Relaxed structures: PbTiO3/CaZrO3 on SrTiO3(001)

Each layer is strained to the substrate's lattice, and an alloy is one ordered cell. In a superlattice, the layers' middles were held while the interfaces relaxed.

A superlattice of the two layers (Ca11O72Pb13Ti13Zr11), relaxed in r2SCAN:
120
Lattice="5.524 0 0 0 5.524 0 0 -0.0022 48.2163" pbc="T T T"
Zr 0.009 5.471 0.093
Ti 2.692 2.717 0.194
O 3.871 1.242 0.431
O 4.306 3.911 0.45
Ca 5.467 2.522 1.984
O 2.269 2.915 2.046
Ca 2.785 5.276 1.982
O 0.504 0.192 2.094
O 3.769 1.004 3.649
O 4.499 3.769 3.65
Zr 2.785 2.751 4.122
Zr 5.493 5.521 4.12
O 1.078 1.661 4.577
O 1.677 4.419 4.554
Ca 2.681 0.258 6.115
O 3.345 2.541 6.13
Ca 0.075 3.025 6.121
O 4.935 5.301 6.138
O 1.058 1.7 7.7
O 1.704 4.462 7.7
Zr 0 0 8.164
Zr 2.762 2.762 8.164
O 3.82 1.062 8.628
O 4.466 3.824 8.628
O 0.568 0.21 10.205
Ca 5.463 2.498 10.205
O 2.194 2.972 10.205
Ca 2.823 5.26 10.205
O 3.82 1.062 11.782
O 4.466 3.824 11.782
Zr 0 0 12.246
Zr 2.762 2.762 12.246
O 1.058 1.7 12.71
O 1.704 4.462 12.71
Ca 2.701 0.264 14.287
O 3.33 2.552 14.287
Ca 0.061 3.026 14.287
O 4.956 5.314 14.287
O 1.064 1.688 15.828
O 1.686 4.454 15.858
Zr 5.514 0.012 16.319
Zr 2.752 2.761 16.318
O 3.809 1.064 16.782
O 4.447 3.837 16.807
O 0.556 0.253 18.349
Ca 5.413 2.527 18.409
O 2.172 2.935 18.352
Ca 2.819 5.252 18.386
O 3.862 1.15 19.922
O 4.407 3.905 19.976
Zr 0.024 0.007 20.357
Zr 2.683 2.737 20.371
O 1.819 4.608 20.537
O 0.916 1.853 20.859
O 3.106 2.896 22.496
O 5.385 5.298 22.499
Pb 2.716 5.468 22.53
Ca 5.459 2.825 22.725
O 1.393 1.461 24.238
Ti 2.719 2.748 24.411
O 1.495 4.193 24.351
Ti 5.448 5.515 24.418
O 4.233 1.409 24.457
O 4.263 4.11 24.616
O 0.191 0.064 26.43
O 2.791 2.708 26.419
Pb 5.348 2.733 26.446
Pb 2.606 5.481 26.462
O 4.199 4.158 28.342
O 4.261 1.434 28.392
Ti 2.675 2.738 28.397
O 1.449 4.14 28.409
Ti 5.451 5.518 28.394
O 1.499 1.326 28.466
O 2.855 2.788 30.385
Pb 5.397 2.751 30.398
O 0.048 5.507 30.384
Pb 2.641 5.492 30.395
Ti 0 -0.001 32.361
O 4.038 1.275 32.363
O 1.276 1.485 32.358
Ti 2.762 2.761 32.361
O 4.248 4.037 32.363
O 1.486 4.247 32.358
O 0.004 -0.001 34.343
Pb 2.762 -0.001 34.343
Pb 0 2.761 34.343
O 2.758 2.761 34.343
Ti 0 -0.001 36.325
O 1.486 1.275 36.327
O 4.248 1.485 36.322
Ti 2.762 2.761 36.325
O 1.276 4.037 36.327
O 4.038 4.247 36.322
Pb 2.762 -0.001 38.307
O 5.52 -0.001 38.307
Pb 0 2.761 38.307
O 2.766 2.761 38.307
O 1.472 4.284 40.247
O 4.093 1.376 40.312
O 1.292 1.518 40.251
Ti 2.756 2.687 40.304
O 4.203 4.141 40.308
Ti 0.008 5.451 40.27
Pb 0.018 2.587 42.248
Pb 2.746 5.335 42.25
O 0.091 0.094 42.262
O 2.683 2.869 42.256
O 4.18 1.476 44.154
O 4.127 4.233 44.166
Ti 5.51 5.448 44.216
O 1.364 1.48 44.318
Ti 2.783 2.678 44.307
O 1.411 4.242 44.331
O 5.38 0.12 46.205
Pb 0.001 2.629 46.157
O 2.937 2.847 46.241
Pb 2.74 5.364 46.171
O 1.128 1.747 48.123
O 1.728 4.418 48.128
